Relaxed crystal structures

Ca2PbF6 (Immm), relaxed in HSE06:
{"group": "Immm", "cell": {"a": 3.986, "b": 11.896, "c": 5.667}, "sites": [["Pb", "2a", 0, 0, 0], ["Ca", "4g", 0, 0.3307, 0], ["F", "4j", 0.5, 0, 0.27], ["F", "8l", 0, 0.1739, 0.26]]}

BaCa2F6 (Immm), relaxed in HSE06:
{"group": "Immm", "cell": {"a": 4.065, "b": 12, "c": 5.778}, "sites": [["Ba", "2a", 0, 0, 0], ["Ca", "4g", 0, 0.3299, 0], ["F", "4j", 0.5, 0, 0.2781], ["F", "8l", 0, 0.1775, 0.2647]]}

TlCaF3 (R-3), relaxed in HSE06:
{"group": "R-3", "cell": {"a": 6.099, "c": 19.633}, "sites": [["Tl", "6c", 0, 0, 0.3755], ["Ca", "6c", 0, 0, 0.1636], ["F", "18f", 0.3268, 0.033, 0.227]]}

RaCa2F6 (Immm), relaxed in HSE06:
{"group": "Immm", "cell": {"a": 4.118, "b": 12.069, "c": 5.88}, "sites": [["Ra", "2a", 0, 0, 0], ["Ca", "4g", 0, 0.3293, 0], ["F", "4j", 0.5, 0, 0.2849], ["F", "8l", 0, 0.1801, 0.2688]]}

RbCaF3 (I4/mcm), relaxed in HSE06:
{"group": "I4/mcm", "cell": {"a": 6.298, "c": 9}, "sites": [["Rb", "4b", 0, 0.5, 0.25], ["Ca", "4c", 0, 0, 0], ["F", "4a", 0, 0, 0.25], ["F", "8h", 0.2148, 0.7148, 0]]}
